Relaxed structures from a DFT study of these cases:
- tetrakis(tert-butoxo)hafnium adsorbed on a full inhibitor layer of aniline (bound by aniline → C6H6N* + ½ H2; 5.4 per nm²) on bare Cu(111)
- the reaction [C6H6N]* + Hf(OtBu)4 → OtBu* + [C6H6N]Hf(OtBu)3 (Hf(OtBu)4 = tetrakis(tert-butoxo)hafnium) at a full inhibitor layer of aniline (bound by aniline → C6H6N* + ½ H2; 5.4 per nm²) on bare Cu(111)
- the reaction Hf(OtBu)4 → C16H35HfO4* + H* (by C-H scission; Hf(OtBu)4 = tetrakis(tert-butoxo)hafnium) at a full inhibitor layer of aniline (bound by aniline → C6H6N* + ½ H2; 5.4 per nm²) on bare Cu(111)
- tetrakis(tert-butoxo)hafnium adsorbed on a full inhibitor layer of aniline (bound by aniline → C6H6N* + ½ H2; 5.4 per nm²), less one molecule per cell, on bare Cu(111)
- the reaction Hf(OtBu)4 → C16H35HfO4* + H* (by C-H scission; Hf(OtBu)4 = tetrakis(tert-butoxo)hafnium) at a full inhibitor layer of aniline (bound by aniline → C6H6N* + ½ H2; 5.4 per nm²), less one molecule per cell, on bare Cu(111)
- the reaction [C6H6N]* + Hf(OtBu)4 → OtBu* + [C6H6N]Hf(OtBu)3 (Hf(OtBu)4 = tetrakis(tert-butoxo)hafnium) at a full inhibitor layer of aniline (bound by aniline → C6H6N* + ½ H2; 5.4 per nm²), less one molecule per cell, on bare Cu(111)
- the reaction Hf(OtBu)4 → Hf(OtBu)3* + OtBu* (Hf(OtBu)4 = tetrakis(tert-butoxo)hafnium) at a full inhibitor layer of aniline (bound by aniline → C6H6N* + ½ H2; 5.4 per nm²), less one molecule per cell, on bare Cu(111)

They can include metastable forms and reference structures, such as a clean host or a free molecule. Learned potentials proposed many of the starting structures, and made any amorphous part.

A slab (C64Cu108H84HfN8O4), relaxed in r2SCAN+rVV10 with the first 54 atoms held:
269
Lattice="13.0813 0 0 -6.5407 11.3288 0 0 0 35" pbc="T T F"
Cu 2.907 0 6
Cu 7.267 0 6
Cu 11.628 0 6
Cu 0.727 1.259 6
Cu 5.087 1.259 6
Cu 9.448 1.259 6
Cu -1.454 2.518 6
Cu 2.907 2.518 6
Cu 7.267 2.518 6
Cu 0.727 3.776 6
Cu 5.087 3.776 6
Cu 9.448 3.776 6
Cu -1.454 5.035 6
Cu 2.907 5.035 6
Cu 7.267 5.035 6
Cu -3.634 6.294 6
Cu 0.727 6.294 6
Cu 5.087 6.294 6
Cu -1.454 7.553 6
Cu 2.907 7.553 6
Cu 7.267 7.553 6
Cu -3.634 8.811 6
Cu 0.727 8.811 6
Cu 5.087 8.811 6
Cu -5.814 10.07 6
Cu -1.453 10.07 6
Cu 2.907 10.07 6
Cu 1.454 0 8.055
Cu 5.814 0 8.055
Cu 10.174 0 8.055
Cu -0.727 1.259 8.055
Cu 3.634 1.259 8.055
Cu 7.994 1.259 8.055
Cu 1.454 2.518 8.055
Cu 5.814 2.518 8.055
Cu 10.174 2.518 8.055
Cu -0.727 3.776 8.055
Cu 3.634 3.776 8.055
Cu 7.994 3.776 8.055
Cu -2.907 5.035 8.055
Cu 1.454 5.035 8.055
Cu 5.814 5.035 8.055
Cu -0.727 6.294 8.055
Cu 3.634 6.294 8.055
Cu 7.994 6.294 8.055
Cu -2.907 7.553 8.055
Cu 1.454 7.553 8.055
Cu 5.814 7.553 8.055
Cu -5.087 8.811 8.055
Cu -0.727 8.811 8.055
Cu 3.634 8.811 8.055
Cu -2.907 10.07 8.055
Cu 1.454 10.07 8.055
Cu 5.814 10.07 8.055
Cu 8.683 0.005 10.065
Cu 6.529 1.213 10.089
Cu 2.172 1.284 10.139
Cu 10.898 1.257 10.1
Cu 4.348 2.503 10.085
Cu 8.716 2.522 10.085
Cu 10.894 3.746 10.091
Cu 2.182 3.781 10.109
Cu 6.491 3.751 10.095
Cu 0.015 5.046 10.077
Cu 4.326 5.008 10.134
Cu 8.745 4.997 10.131
Cu -2.226 6.278 10.095
Cu 2.192 6.32 10.122
Cu 6.561 6.274 10.089
Cu 0.024 7.548 10.132
Cu 4.369 7.541 10.08
Cu -2.193 8.792 10.07
Cu 2.172 8.801 10.08
Cu -0.039 10.046 10.13
Cu 4.386 10.04 10.065
Cu -4.352 10.056 10.114
Cu -6.519 11.32 10.096
Cu -2.229 11.307 10.126
Cu -0.024 2.476 10.158
Cu 8.72 7.543 10.154
Cu 6.539 8.746 10.167
Cu -1.433 5.038 12.022
Cu -1.444 7.5 12.041
Cu 2.919 10.16 11.979
Cu 11.632 0.006 12.064
Cu 5.085 1.217 12.061
Cu 9.418 1.226 12.087
Cu 7.256 2.449 12.065
Cu 0.714 3.761 12.07
Cu 7.257 4.928 12.057
Cu 5.123 6.251 12.055
Cu 3.026 7.665 12.134
Cu 7.263 10.013 12.074
Cu 2.826 0.077 12.199
Cu -1.453 2.529 12.243
Cu 2.959 2.612 12.17
Cu 5.117 3.744 12.24
Cu 9.43 3.663 12.237
Cu 2.845 5.165 12.181
Cu 9.437 6.209 12.246
Cu 0.701 6.303 12.236
Cu -3.617 8.786 12.173
Cu 0.788 8.802 12.181
Cu 5.153 8.819 12.234
Cu -1.554 10.029 12.15
Cu 0.679 11.311 12.232
Cu 0.69 1.241 12.277
Cu 7.278 7.434 12.299
N 3.96 3.329 13.821
N 1.88 5.99 13.821
N 3.893 8.605 13.777
N -2.618 9.36 13.835
N 0.545 10.067 13.76
N 1.819 0.755 13.874
N 10.765 3.299 13.86
N 8.378 6.745 13.895
H 7.304 4.225 13.967
H -2.334 4.305 14.043
H -1.513 6.857 14.007
H 3.408 9.483 13.978
H -0.366 9.652 13.961
H 3.504 4.202 14.086
H 2.32 6.88 14.052
H 7.108 9.674 14.093
H 5.188 0.916 14.193
H 2.278 1.615 14.17
H 0.695 3.585 14.243
H -4.295 7.609 14.246
H -3.053 10.22 14.164
H 5.115 6.247 14.341
H 11.616 0.784 14.406
H 8.32 0.985 14.56
C 7.604 4.643 14.936
C 1.518 0.047 15.046
C 4.329 2.72 15.031
C 1.546 5.406 15.048
C 8.147 5.93 15.015
C -1.682 7.366 14.963
C 4.29 8.123 15.034
C -2.247 8.646 14.992
C -5.64 10.122 15.037
C 1.084 10.336 15.037
C 4.942 1.467 15.106
C 10.892 2.689 15.118
C 0.955 4.145 15.147
C 4.893 6.875 15.208
C 8.207 0.237 15.344
C 11.374 1.384 15.284
H 0.438 8.453 15.838
H 6.996 2.864 15.951
H 3.608 9.888 16.049
C 7.414 3.856 16.061
H -0.917 5.705 16.07
C -1.345 6.697 16.129
C 0.884 9.411 16.07
C 4.053 3.387 16.235
H 3.576 4.357 16.201
H 10.222 4.439 16.163
C 1.84 6.09 16.239
H 2.297 7.07 16.19
H 6.775 8.434 16.157
C 4.048 8.906 16.172
C 7.234 9.411 16.207
C 1.881 0.578 16.294
C 5.257 0.907 16.336
H 2.363 1.545 16.336
C 10.611 3.435 16.273
C 8.483 6.396 16.297
C -2.459 9.222 16.253
H -2.91 10.202 16.309
H 0.233 2.608 16.435
C 0.684 3.586 16.385
H -4.17 7.383 16.401
H -0.81 11.267 16.376
C 5.201 6.419 16.479
C 11.601 0.871 16.552
H 5.663 5.452 16.593
C 8.524 0.551 16.657
H 5.457 11.199 16.652
H 8.919 1.532 16.878
C 7.739 4.342 17.323
C 8.274 5.62 17.427
C -1.548 7.29 17.371
C 4.348 8.44 17.441
C -2.108 8.56 17.42
C 1.219 9.726 17.376
C -5.476 9.947 17.436
C 4.977 1.578 17.52
C 4.377 2.829 17.459
C 10.838 2.917 17.537
C 1.566 5.527 17.473
C -4.896 11.209 17.469
C 0.986 4.268 17.56
C 4.925 7.186 17.605
C 11.346 1.632 17.69
C 1.767 10.967 17.682
H 7.581 3.727 18.2
H 1.05 8.992 18.157
H -1.277 6.759 18.275
H 4.133 9.072 18.298
H 7.44 9.38 18.345
H 1.941 0.329 18.41
H 4.15 3.384 18.364
H 10.615 3.53 18.404
H 8.544 6.027 18.397
H 1.818 6.082 18.368
H -2.284 9.051 18.372
H 5.232 1.124 18.469
H 0.766 3.815 18.52
H 5.174 6.809 18.591
H 11.527 1.22 18.676
H 2.029 11.22 18.704
H 7.49 1.754 19.419
H 0.665 7.49 19.748
H 6.441 11.171 19.835
H 5.83 8.733 19.948
H -0.215 10.877 19.921
H 3.076 6.687 20.158
H 6.261 2.685 20.287
C 7.196 2.13 20.399
H 0.002 6.13 20.666
C 0.397 7.145 20.747
H 5.026 0.419 20.764
H 7.968 2.815 20.755
H -5.23 10.916 20.875
C -6.301 11.133 20.871
C -0.529 11.29 20.883
H 2.404 5.276 20.999
H 7.235 8.395 20.975
C 6.185 8.699 20.978
C 2.737 6.309 21.124
H -0.39 7.797 21.132
H 0.078 0.783 21.326
C 7.036 0.977 21.383
O 8.291 0.326 21.499
H 5.607 7.944 21.516
C 6.005 10.065 21.634
O 4.631 10.405 21.584
H -0.617 10.467 21.597
C 1.614 7.191 21.664
O 2.084 8.523 21.703
H 3.586 6.318 21.812
Hf 2.817 10.216 22.227
H 5.675 2.021 22.716
C 6.636 1.504 22.758
H 7.391 2.202 23.125
H 0.874 5.743 23.105
C 1.232 6.775 23.081
C 6.444 10.021 23.095
H -5.576 9.779 23.18
H 6.555 0.678 23.469
H 0.443 7.426 23.462
H 5.872 9.266 23.639
H 6.269 10.99 23.567
H 2.098 6.858 23.742
O 2.796 10.29 24.138
H 8.47 1.127 25.368
H 10.231 1.015 25.516
H 0.522 10.366 25.466
C 2.679 10.439 25.54
H 1.296 8.79 25.704
C 9.285 0.599 25.866
H 3.802 8.635 25.92
H 4.787 10.107 25.865
C 1.34 9.847 25.97
C 3.834 9.691 26.196
H 9.206 0.769 26.941
H 1.198 9.942 27.049
H 3.781 9.767 27.284

A slab (C64Cu108H84HfN8O4), relaxed in r2SCAN+rVV10 with the first 54 atoms held:
269
Lattice="13.0813 0 0 -6.5407 11.3288 0 0 0 35" pbc="T T F"
Cu 2.907 0 6
Cu 7.267 0 6
Cu 11.628 0 6
Cu 0.727 1.259 6
Cu 5.087 1.259 6
Cu 9.448 1.259 6
Cu -1.454 2.518 6
Cu 2.907 2.518 6
Cu 7.267 2.518 6
Cu 0.727 3.776 6
Cu 5.087 3.776 6
Cu 9.448 3.776 6
Cu -1.454 5.035 6
Cu 2.907 5.035 6
Cu 7.267 5.035 6
Cu -3.634 6.294 6
Cu 0.727 6.294 6
Cu 5.087 6.294 6
Cu -1.454 7.553 6
Cu 2.907 7.553 6
Cu 7.267 7.553 6
Cu -3.634 8.811 6
Cu 0.727 8.811 6
Cu 5.087 8.811 6
Cu -5.814 10.07 6
Cu -1.453 10.07 6
Cu 2.907 10.07 6
Cu 1.454 0 8.055
Cu 5.814 0 8.055
Cu 10.174 0 8.055
Cu -0.727 1.259 8.055
Cu 3.634 1.259 8.055
Cu 7.994 1.259 8.055
Cu 1.454 2.518 8.055
Cu 5.814 2.518 8.055
Cu 10.174 2.518 8.055
Cu -0.727 3.776 8.055
Cu 3.634 3.776 8.055
Cu 7.994 3.776 8.055
Cu -2.907 5.035 8.055
Cu 1.454 5.035 8.055
Cu 5.814 5.035 8.055
Cu -0.727 6.294 8.055
Cu 3.634 6.294 8.055
Cu 7.994 6.294 8.055
Cu -2.907 7.553 8.055
Cu 1.454 7.553 8.055
Cu 5.814 7.553 8.055
Cu -5.087 8.811 8.055
Cu -0.727 8.811 8.055
Cu 3.634 8.811 8.055
Cu -2.907 10.07 8.055
Cu 1.454 10.07 8.055
Cu 5.814 10.07 8.055
Cu 8.683 0.005 10.063
Cu 6.528 1.214 10.088
Cu 2.173 1.284 10.14
Cu 10.899 1.256 10.098
Cu 4.347 2.504 10.087
Cu 8.715 2.522 10.084
Cu 10.895 3.747 10.089
Cu 2.184 3.781 10.112
Cu 6.49 3.752 10.094
Cu 0.018 5.045 10.077
Cu 4.327 5.008 10.136
Cu 8.745 4.997 10.13
Cu -2.225 6.279 10.095
Cu 2.192 6.32 10.123
Cu 6.56 6.275 10.089
Cu 0.025 7.547 10.135
Cu 4.369 7.541 10.079
Cu -2.193 8.791 10.069
Cu 2.171 8.801 10.08
Cu -0.039 10.046 10.129
Cu 4.387 10.04 10.064
Cu -4.352 10.056 10.115
Cu -6.517 11.32 10.097
Cu -2.229 11.308 10.125
Cu -0.021 2.476 10.158
Cu 8.72 7.543 10.154
Cu 6.54 8.746 10.168
Cu -1.43 5.04 12.02
Cu -1.444 7.499 12.043
Cu 2.92 10.161 11.976
Cu 11.633 0.006 12.063
Cu 5.084 1.216 12.062
Cu 9.42 1.227 12.084
Cu 7.255 2.451 12.063
Cu 0.716 3.762 12.072
Cu 7.257 4.929 12.055
Cu 5.122 6.251 12.056
Cu 3.024 7.666 12.131
Cu -1.555 10.028 12.143
Cu 7.263 10.013 12.076
Cu 2.825 0.078 12.2
Cu -1.451 2.528 12.232
Cu 2.961 2.613 12.175
Cu 5.117 3.743 12.244
Cu 9.428 3.663 12.231
Cu 2.848 5.164 12.184
Cu 9.439 6.209 12.247
Cu 0.705 6.304 12.242
Cu -3.617 8.784 12.172
Cu 0.787 8.805 12.184
Cu 5.154 8.819 12.231
Cu 0.683 11.319 12.224
Cu 0.691 1.24 12.279
Cu 7.279 7.433 12.299
N 3.967 3.324 13.831
N 10.763 3.3 13.843
N 1.89 5.991 13.825
N 3.894 8.605 13.772
N -2.615 9.361 13.831
N 0.551 10.087 13.754
N 1.817 0.751 13.879
N 8.379 6.74 13.897
H 7.297 4.225 13.959
H -2.329 4.307 14.023
H -1.496 6.863 14.019
H 3.409 9.483 13.973
H -0.368 9.686 13.953
H 3.514 4.197 14.098
H 2.334 6.879 14.054
H 7.129 9.658 14.095
H 5.188 0.907 14.195
H 2.273 1.612 14.176
H -3.054 10.221 14.156
H 0.704 3.591 14.252
H 5.118 6.247 14.333
H -4.294 7.603 14.251
H 11.588 0.774 14.407
H 8.326 1.003 14.583
C 7.601 4.636 14.929
C 4.33 2.708 15.04
C 8.147 5.921 15.015
C -1.675 7.375 14.972
C 4.294 8.124 15.028
C -2.251 8.651 14.991
C -5.637 10.114 15.041
C 1.09 10.347 15.033
C 1.512 0.044 15.051
C 4.939 1.452 15.11
C 10.893 2.697 15.103
C 1.559 5.41 15.055
C 0.966 4.15 15.156
C 4.896 6.875 15.201
C 11.361 1.388 15.28
C 8.207 0.247 15.358
H 0.457 8.449 15.803
H 6.992 2.851 15.933
C 7.413 3.841 16.048
H 3.615 9.889 16.044
H 10.259 4.469 16.133
H -0.89 5.733 16.092
C -1.331 6.719 16.144
C 0.894 9.407 16.052
C 4.055 3.367 16.248
H 3.584 4.34 16.22
C 1.857 6.094 16.246
H 2.314 7.073 16.196
H 6.78 8.426 16.16
C 4.053 8.907 16.166
C -2.48 9.228 16.248
C 7.229 9.407 16.212
C 1.86 0.581 16.302
C 5.247 0.882 16.337
H 2.339 1.549 16.345
C 10.634 3.46 16.25
C 8.487 6.378 16.3
H -2.945 10.202 16.298
H 0.245 2.615 16.444
C 0.697 3.593 16.395
H -4.165 7.364 16.41
H -0.824 11.24 16.371
C 5.202 6.417 16.473
C 11.59 0.887 16.553
H 5.661 5.448 16.586
C 8.511 0.547 16.678
H 5.433 11.211 16.662
H 8.903 1.526 16.915
C 7.745 4.316 17.313
C 8.281 5.593 17.425
C -1.541 7.319 17.381
C 4.352 8.44 17.435
C -2.124 8.58 17.419
C 1.214 9.707 17.364
C -5.502 9.952 17.444
C 4.962 1.542 17.526
C 4.37 2.798 17.47
C 10.876 2.959 17.517
C 1.587 5.531 17.482
C -4.929 11.217 17.477
C 1.005 4.272 17.569
C 4.923 7.183 17.599
C 11.361 1.667 17.683
C 1.746 10.95 17.691
H 1.042 8.955 18.126
H 7.59 3.693 18.185
H -1.257 6.801 18.29
H 4.14 9.073 18.291
H 1.891 0.346 18.421
H 4.138 3.345 18.378
H 10.694 3.599 18.374
H 8.56 5.991 18.396
H 1.845 6.086 18.377
H -2.312 9.075 18.367
H 7.402 9.389 18.354
H 5.205 1.077 18.474
H 0.788 3.818 18.529
H 5.165 6.802 18.585
H 11.554 1.269 18.673
H 1.99 11.198 18.719
H 7.226 1.726 19.587
H 9.313 3.052 19.932
H 6.274 11.034 19.861
H 1.841 7.998 19.981
H 5.644 8.627 20.029
H -0.139 9.618 20.009
H 6.239 2.977 20.362
C 6.842 2.083 20.545
H 0.761 6.674 20.458
H -1.23 8.317 20.517
H 8.414 4.364 20.716
C 1.397 7.479 20.833
C 8.934 3.418 20.886
C -0.538 9.083 20.874
H -5.388 10.785 20.889
C 6.625 11.018 20.893
H 6.198 1.308 20.967
H 7.031 8.273 21.072
C 5.989 8.6 21.063
H -0.055 0.683 21.324
H 2.205 7.041 21.422
C 7.999 2.378 21.493
H -1.092 9.793 21.492
H 9.78 3.597 21.553
H 5.388 7.87 21.61
O 8.737 1.184 21.669
C 0.593 8.458 21.685
C 5.842 9.981 21.694
O 4.473 10.34 21.658
O 1.458 9.49 22.109
Hf 2.776 10.844 22.431
H -0.624 6.941 22.647
H 6.92 3.769 22.764
C 7.485 2.838 22.853
C 0.041 7.76 22.925
C 6.303 9.96 23.149
H 7.361 9.699 23.223
H 6.831 2.077 23.287
H 8.322 3.002 23.535
H 0.86 7.357 23.524
H -0.518 8.471 23.537
H 6.153 10.941 23.605
H 5.724 9.227 23.715
O 2.98 11.048 24.325
H 1.314 9.401 25.525
H 7.396 0.549 25.665
H 2.968 8.796 25.712
C 2.805 10.949 25.725
H 8.735 1.685 25.885
C 2.261 9.56 26.044
H 11.101 0.815 26.113
H 4.867 10.401 26.054
C 8.358 0.699 26.159
C 4.163 11.165 26.386
H 2.097 9.438 27.116
H 8.2 0.674 27.239
H 4.079 11.113 27.473

A slab (C64Cu108H84HfN8O4), relaxed in r2SCAN+rVV10 with the first 54 atoms held:
269
Lattice="13.0813 0 0 -6.5407 11.3288 0 0 0 35" pbc="T T F"
Cu 2.907 0 6
Cu 7.267 0 6
Cu 11.628 0 6
Cu 0.727 1.259 6
Cu 5.087 1.259 6
Cu 9.448 1.259 6
Cu -1.454 2.518 6
Cu 2.907 2.518 6
Cu 7.267 2.518 6
Cu 0.727 3.776 6
Cu 5.087 3.776 6
Cu 9.448 3.776 6
Cu -1.454 5.035 6
Cu 2.907 5.035 6
Cu 7.267 5.035 6
Cu -3.634 6.294 6
Cu 0.727 6.294 6
Cu 5.087 6.294 6
Cu -1.454 7.553 6
Cu 2.907 7.553 6
Cu 7.267 7.553 6
Cu -3.634 8.811 6
Cu 0.727 8.811 6
Cu 5.087 8.811 6
Cu -5.814 10.07 6
Cu -1.453 10.07 6
Cu 2.907 10.07 6
Cu 1.454 0 8.055
Cu 5.814 0 8.055
Cu 10.174 0 8.055
Cu -0.727 1.259 8.055
Cu 3.634 1.259 8.055
Cu 7.994 1.259 8.055
Cu 1.454 2.518 8.055
Cu 5.814 2.518 8.055
Cu 10.174 2.518 8.055
Cu -0.727 3.776 8.055
Cu 3.634 3.776 8.055
Cu 7.994 3.776 8.055
Cu -2.907 5.035 8.055
Cu 1.454 5.035 8.055
Cu 5.814 5.035 8.055
Cu -0.727 6.294 8.055
Cu 3.634 6.294 8.055
Cu 7.994 6.294 8.055
Cu -2.907 7.553 8.055
Cu 1.454 7.553 8.055
Cu 5.814 7.553 8.055
Cu -5.087 8.811 8.055
Cu -0.727 8.811 8.055
Cu 3.634 8.811 8.055
Cu -2.907 10.07 8.055
Cu 1.454 10.07 8.055
Cu 5.814 10.07 8.055
Cu 8.687 0.001 10.061
Cu 6.537 1.214 10.085
Cu 2.172 1.279 10.13
Cu 10.907 1.273 10.095
Cu -0.019 2.488 10.145
Cu 4.346 2.504 10.083
Cu 8.735 2.533 10.093
Cu 6.498 3.744 10.094
Cu -2.167 3.779 10.127
Cu 2.161 3.77 10.08
Cu 4.356 5.006 10.082
Cu 8.752 4.998 10.127
Cu -2.214 6.243 10.143
Cu 2.165 6.322 10.117
Cu 6.562 6.273 10.085
Cu 0.016 7.531 10.134
Cu 4.349 7.538 10.098
Cu 8.723 7.535 10.141
Cu -2.188 8.774 10.07
Cu 2.177 8.792 10.082
Cu -0.04 10.046 10.119
Cu 4.387 10.041 10.059
Cu -4.358 10.053 10.101
Cu -6.52 11.326 10.091
Cu -2.228 11.303 10.115
Cu -0.027 5.057 10.159
Cu 6.53 8.739 10.163
Cu 5.092 1.221 12.047
Cu 2.894 5.104 12.027
Cu 5.119 6.233 12.045
Cu -1.434 7.469 12.03
Cu 2.916 10.139 11.971
Cu 11.626 0.003 12.055
Cu 9.427 1.221 12.075
Cu 7.273 2.449 12.067
Cu 0.753 3.76 12.071
Cu 7.265 4.922 12.052
Cu -3.632 8.793 12.135
Cu 0.78 8.803 12.135
Cu -1.554 10.035 12.137
Cu 7.243 10.014 12.06
Cu 2.814 0.087 12.175
Cu -1.434 2.535 12.196
Cu 2.967 2.603 12.161
Cu 5.12 3.741 12.242
Cu 9.461 3.681 12.245
Cu 9.397 6.235 12.214
Cu 2.998 7.577 12.214
Cu 5.122 8.806 12.23
Cu 0.677 11.306 12.217
Cu 0.69 1.247 12.271
Cu 0.764 6.272 12.276
Cu 7.247 7.446 12.285
N 3.922 3.356 13.831
N 10.944 3.491 13.768
H -2.029 4.502 13.827
N 3.841 8.618 13.778
N -2.687 9.437 13.78
N 0.552 10.065 13.763
N 1.81 0.795 13.892
N 8.359 6.793 13.889
H -1.7 6.897 13.944
H 3.376 9.514 13.947
H 7.32 4.268 13.994
H -0.317 9.565 13.956
H 3.446 4.22 14.088
N 1.322 6.43 14.128
H 6.964 9.801 14.1
H -3.115 10.301 14.104
H 5.154 0.943 14.224
H 2.292 1.645 14.176
H -4.327 7.669 14.222
H 0.535 3.882 14.299
H 1.665 7.361 14.347
H 11.807 1.057 14.447
H 5.003 6.258 14.41
H 8.354 0.996 14.485
C -1.781 7.438 14.895
C -2.304 8.736 14.926
C 4.327 2.775 15.037
C 7.573 4.718 14.961
C 8.103 6.014 15.02
C 4.211 8.165 15.046
C -5.728 10.203 15.042
C 1.064 10.381 15.028
C 1.505 0.09 15.056
C 4.944 1.522 15.128
C 10.968 2.951 15.052
C 0.899 4.322 15.23
C 1.334 5.663 15.236
C 8.216 0.281 15.295
C 11.475 1.654 15.295
C 4.793 6.912 15.259
H 0.363 8.553 15.902
H 6.964 2.957 15.999
H 10.053 4.642 16.02
H -0.986 5.8 16.006
H 3.564 9.973 16.01
C 7.361 3.958 16.099
C -1.391 6.801 16.058
H 6.645 8.522 16.142
C 0.838 9.505 16.099
C 4.089 3.466 16.235
C 10.519 3.678 16.168
H 3.617 4.438 16.185
C 3.982 8.985 16.161
C -2.458 9.339 16.183
C 7.146 9.477 16.201
H -2.887 10.328 16.23
C 1.935 0.566 16.309
H 0.679 2.504 16.292
C 8.399 6.514 16.302
H 5.767 0.026 16.409
C 5.298 0.996 16.362
H 2.513 1.479 16.357
C 0.918 3.555 16.378
H -4.26 7.506 16.395
C 1.777 6.188 16.492
C 5.114 6.501 16.542
H 2.149 7.204 16.523
C 8.519 0.64 16.598
C 11.625 1.157 16.576
H 12.053 0.171 16.714
H 5.577 5.537 16.68
H 8.909 1.629 16.783
C -1.498 7.438 17.287
C -2.057 8.707 17.344
C 7.634 4.481 17.36
C 8.149 5.771 17.445
C 4.27 8.55 17.442
C 1.166 9.86 17.395
C -5.505 9.961 17.433
C 5.061 1.695 17.541
C 4.455 2.943 17.463
C 10.604 3.158 17.469
C -4.858 11.19 17.476
C 1.329 4.086 17.633
C 1.781 5.435 17.633
C 4.845 7.302 17.646
C 11.225 1.905 17.695
C 1.732 11.103 17.658
Cu -0.594 3.691 18.087
H 7.435 3.891 18.248
H -1.133 6.954 18.177
H 0.97 9.158 18.2
H 10.05 3.649 18.262
H -2.167 9.226 18.292
H 4.043 9.203 18.275
H 7.418 9.368 18.326
H 2.046 0.274 18.412
H 1.674 3.403 18.412
H 4.271 3.528 18.36
H 8.356 6.221 18.41
H 5.356 1.268 18.493
H 2.186 5.868 18.542
H 5.095 6.954 18.643
H 8.507 0.07 18.673
H 11.223 1.446 18.678
H -2.459 5.611 18.964
H 5.66 10.456 19.302
H 0.136 6.128 19.459
C -2.6 5.775 20.031
H 9.28 1.381 20.248
H -2.84 6.831 20.174
H -5.021 10.642 20.182
C 5.345 10.188 20.311
H 8.902 3.104 20.389
H 9.624 5.181 20.358
H 5.383 9.101 20.404
H 7.612 1.9 20.518
O -1.025 4.012 20.463
C -0.159 6.251 20.5
H 4.31 10.512 20.45
H -0.377 7.307 20.68
C 8.654 2.11 20.768
C -1.364 5.382 20.823
O -0.354 0.942 21.084
H 0.689 5.96 21.126
C -5.387 10.415 21.182
C 6.245 10.862 21.334
H -5.295 9.339 21.35
H 2.088 3.897 21.668
H 2.213 2.133 21.81
Hf -1.013 2.572 21.845
H -4.757 10.932 21.91
H 2.546 11.207 22.24
C 8.903 2.032 22.271
C 2.381 3.079 22.331
C -1.683 5.49 22.316
O 10.287 2.26 22.515
H 3.45 3.173 22.534
H -2.013 6.506 22.541
H 8.356 4.096 22.623
H -2.5 4.819 22.599
H 7.476 0.456 22.684
C 8.546 0.646 22.796
C 5.758 10.594 22.755
H 7.034 2.948 22.872
H -0.812 5.272 22.936
H 4.733 10.948 22.881
C 8.107 3.104 23.007
H 5.781 9.524 22.974
O 0.185 3.009 23.301
H 6.393 11.106 23.481
C 1.566 3.127 23.623
H 1.51 5.289 23.675
H 8.809 0.562 23.852
H 1.8 1.018 24.019
H 8.334 3.077 24.074
C 1.769 4.46 24.336
C 1.942 1.967 24.538
H 2.809 4.581 24.644
H 2.986 2.038 24.849
H 1.134 4.511 25.222
H 1.31 1.973 25.428
